Relaxed structures: Pm-3m FeCo(110) on P63/mmc AgAlO2(10-10)

3 cells of FeCo(110) on 1 of AgAlO2(10-10), with [001] along [1-210]; the film is strained by +1.9% and +1.5% in the plane and −1.8% along its normal. The learned potential PET-MAD placed the film on the substrate, for up to three pairs of terminations. DFT then relaxed up to 6 Å on each side of the interface, with the rest of the substrate held and the rest of the film rigid, and the same atoms of each slab alone.

The interface (16 Ag, 16 Al, 18 Co, 18 Fe and 32 O atoms), relaxed in r2SCAN+rVV10:
100
Lattice="2.8692 0 0 0 12.2236 0 0 0 44.8" pbc="T T F"
Ag 0.002 3.053 6.933
O 2.868 0.948 7.114
O 2.867 5.158 7.114
Al 1.434 0.211 7.951
Al 1.434 5.895 7.95
O 2.868 7.041 8.653
Ag 0.001 9.167 8.654
O 2.868 11.29 8.654
Ag 1.435 3.055 9.53
O 1.435 0.957 9.639
O 1.434 5.152 9.639
Al 0 6.134 10.403
Al 2.869 12.2 10.404
O 1.435 7.079 11.219
Ag 1.436 9.167 11.19
O 1.434 11.254 11.22
Ag 0.001 3.056 12.036
O 0 0.942 12.06
O 2.869 5.169 12.06
Al 1.435 0 12.882
Al 1.435 6.112 12.882
O 0 7.065 13.71
Ag 0 9.168 13.71
O 0 11.27 13.71
O 1.435 0.954 14.538
Ag 1.435 3.056 14.538
O 1.435 5.158 14.538
Al 0 0 15.366
Al 0 6.112 15.366
O 1.435 7.065 16.195
Ag 1.435 9.168 16.195
O 1.435 11.27 16.195
O 0 0.954 17.023
Ag 0 3.056 17.023
O 0 5.158 17.023
Al 1.435 0 17.851
Al 1.435 6.112 17.851
O 0 7.065 18.679
Ag 0 9.168 18.679
O 0 11.27 18.679
O 1.435 0.954 19.508
Ag 1.435 3.056 19.508
O 1.435 5.158 19.508
Al 0 0 20.336
Al 0 6.112 20.336
O 1.435 7.077 21.179
Ag 1.434 9.168 21.189
O 1.435 11.26 21.181
O 0.001 0.954 21.962
O 0.002 5.154 21.962
Ag 0.001 3.055 22.126
Al 1.436 0.069 22.795
Al 1.437 6.043 22.793
O 0.002 7.019 23.697
Ag 2.866 9.167 23.71
O 0.002 11.315 23.697
O 1.438 1.145 24.364
O 1.438 4.969 24.364
Al 0.004 0.221 25.168
Al 0.004 5.892 25.17
Ag 2.834 3.053 25.829
Ag 1.423 9.172 26.116
O 1.439 6.434 26.274
O 1.439 11.902 26.271
Fe 1.416 7.183 28.034
Fe 1.416 11.164 28.034
Fe 1.407 3.063 28.096
Co 2.842 1.08 28.153
Co 2.842 5.044 28.156
Co 2.852 9.174 28.321
Fe 1.411 1.021 30.038
Fe 1.411 5.105 30.04
Co 2.845 3.063 30.098
Co 2.848 7.126 30.088
Fe 1.415 9.174 30.142
Co 2.848 11.223 30.088
Co 2.847 1.027 32.067
Fe 1.412 3.061 32.061
Co 2.847 5.096 32.067
Fe 1.413 7.126 32.058
Co 2.848 9.173 32.104
Fe 1.413 11.22 32.058
Fe 1.413 1.026 34.048
Co 2.848 3.063 34.048
Fe 1.413 5.1 34.048
Co 2.848 7.137 34.048
Fe 1.413 9.175 34.048
Co 2.848 11.212 34.048
Co 2.848 1.026 36.011
Fe 1.413 3.063 36.011
Co 2.848 5.1 36.011
Fe 1.413 7.137 36.011
Co 2.848 9.175 36.011
Fe 1.413 11.212 36.011
Fe 1.413 1.026 37.974
Co 2.848 3.063 37.974
Fe 1.413 5.1 37.974
Co 2.848 7.137 37.974
Fe 1.413 9.175 37.974
Co 2.848 11.212 37.974

The strained slab of Pm-3m FeCo(110) alone (18 Co and 18 Fe atoms), relaxed in r2SCAN+rVV10:
36
Lattice="2.8692 0 0 0 12.2236 0 0 0 23.04" pbc="T T F"
Fe 1.431 3.062 6.571
Fe 1.431 7.136 6.571
Fe 1.431 11.211 6.571
Co 2.866 1.025 6.664
Co 2.866 5.1 6.664
Co 2.866 9.174 6.664
Fe 1.431 1.026 8.531
Fe 1.431 5.101 8.531
Fe 1.431 9.175 8.531
Co 2.865 3.064 8.555
Co 2.865 7.138 8.555
Co 2.865 11.213 8.555
Co 2.866 1.024 10.532
Fe 1.431 3.061 10.525
Co 2.866 5.098 10.532
Fe 1.431 7.136 10.525
Co 2.866 9.173 10.532
Fe 1.431 11.21 10.525
Fe 1.431 1.025 12.501
Co 2.865 3.062 12.501
Fe 1.431 5.099 12.501
Co 2.865 7.136 12.501
Fe 1.431 9.174 12.501
Co 2.865 11.211 12.501
Co 2.865 1.025 14.464
Fe 1.431 3.062 14.464
Co 2.865 5.099 14.464
Fe 1.431 7.136 14.464
Co 2.865 9.174 14.464
Fe 1.431 11.211 14.464
Fe 1.431 1.025 16.427
Co 2.865 3.062 16.427
Fe 1.431 5.099 16.427
Co 2.865 7.136 16.427
Fe 1.431 9.174 16.427
Co 2.865 11.211 16.427
